Relaxed structures from a DFT study of a vacancy of Sr next to interstitial H in SrTiO3 (I4/mcm)

They can include metastable forms, forms that only their symmetry keeps from distorting, and reference structures, such as a clean host or a free molecule. Many lattices were held, and may come from another functional. Learned potentials proposed many of the starting structures, and made any amorphous part.

A supercell with the defect (1 H, 78 O, 25 Sr and 26 Ti atoms, charge -1), relaxed in r2SCAN:
130
Lattice="11.0356 -5.5178 0 8.2767 8.2767 3.913 -2.7588 2.759 11.7386" pbc="T T T"
O 8.343 -2.779 1.949
O 5.475 0.075 1.945
O 10.924 0.126 1.922
O 2.855 2.703 1.942
Sr 11.034 -2.811 2.019
Sr 2.76 -0.022 1.986
Sr 8.257 -0.021 2.016
Sr 5.504 2.752 2.014
O 6.956 -1.315 3.844
O 12.475 -1.31 3.782
O 6.982 4.212 3.784
O 12.506 4.231 3.83
Ti 8.288 -2.778 3.941
O 4.2 -1.41 3.896
O 9.722 -1.412 3.906
Ti 5.502 -0.023 3.943
Ti 11.033 -0.001 3.944
O 1.347 1.444 3.892
O 6.855 1.452 3.893
O 12.365 1.457 3.88
Ti 2.743 2.736 3.942
Ti 13.796 2.752 3.919
O 4.21 4.096 3.906
O 9.742 4.081 3.894
O 15.28 4.076 3.909
Ti 11.032 5.507 3.939
O 6.833 7 3.89
O 9.627 -4.162 3.962
O 4.099 1.344 3.993
O 9.614 1.333 4.024
O 15.12 1.325 3.992
Ti 8.273 2.75 3.967
Ti 5.519 5.507 3.959
O 9.585 6.83 3.973
Ti 8.28 8.266 3.96
O 8.213 2.841 5.849
O 5.614 5.465 5.846
Sr 11.039 -2.768 5.894
O 8.242 -2.707 5.86
O 11.141 -0.057 5.852
Sr 2.731 -0.028 5.898
O 5.58 -0.036 5.863
Sr 8.267 0.006 5.903
Sr 13.815 -0.003 5.902
Sr 16.559 2.746 5.896
O 2.699 2.835 5.857
Sr 5.519 2.758 5.902
Sr 11.039 2.765 5.892
O 13.741 2.827 5.853
Sr 8.28 5.508 5.939
O 11.105 5.491 5.854
Sr 13.777 5.501 5.907
O 8.251 8.337 5.857
O 9.724 1.43 7.698
O 15.224 1.44 7.711
O 4.22 1.462 7.748
O 9.74 6.978 7.727
O 9.606 -1.304 7.803
Ti 5.503 -0.011 7.847
Ti 11.015 0.009 7.845
O 1.47 1.331 7.832
O 6.978 1.327 7.809
O 12.473 1.344 7.822
Ti 13.8 2.749 7.842
O 9.669 4.146 7.758
O 4.098 4.214 7.793
O 15.144 4.199 7.808
O 6.91 6.908 7.766
Ti 8.282 -2.783 7.851
O 6.842 -1.442 7.884
Ti 2.752 2.75 7.851
Ti 8.267 2.783 7.909
O 1.335 4.097 7.913
O 6.832 4.066 7.882
O 12.394 4.11 7.89
Ti 5.548 5.508 7.91
Ti 10.983 5.496 7.891
Ti 8.273 8.202 7.905
O 8.333 -2.781 9.774
Sr 2.754 -0.006 9.782
Sr 8.28 -0.033 9.77
O 5.498 0.073 9.785
O 10.972 0.084 9.777
O 8.391 2.605 9.776
Sr 0.002 2.731 9.777
O 2.848 2.736 9.783
O 13.88 2.706 9.776
Sr 5.53 2.766 9.79
Sr 11.031 2.778 9.773
Sr 2.744 5.527 9.756
Sr 13.794 5.524 9.787
O 5.37 5.614 9.773
O 11.087 5.572 9.783
Sr 5.533 8.27 9.783
O 8.332 8.335 9.783
H 7.609 4.85 10.78
O 7.122 4.358 11.462
O 1.517 4.264 11.647
O 9.783 -1.465 11.723
O 7.014 -1.248 11.681
O 1.309 1.495 11.721
O 12.31 1.501 11.718
O 6.784 1.558 11.74
O 4.315 4.025 11.747
O 15.281 4.049 11.729
O 12.535 4.246 11.662
Ti 10.96 5.508 11.727
O 12.361 6.99 11.744
Ti 8.244 8.223 11.743
O 6.993 9.76 11.682
Ti 5.521 -0.008 11.765
Ti 11.075 -0.044 11.763
O 4.048 1.294 11.81
Ti 2.775 2.732 11.761
Ti 8.342 2.667 11.774
Ti 13.742 2.801 11.766
O 9.817 4.006 11.78
Ti 5.43 5.581 11.779
O 4.031 6.794 11.85
O 9.616 6.856 11.846
O 6.768 7.05 11.773
O 9.554 1.268 11.865
Sr 11.06 2.758 13.735
O 13.741 2.833 13.681
O 5.646 5.411 13.659
Sr 8.273 5.52 13.707
O 11.116 5.483 13.69
Sr 13.782 5.524 13.703
Sr 5.518 8.305 13.73
O 8.243 8.346 13.687
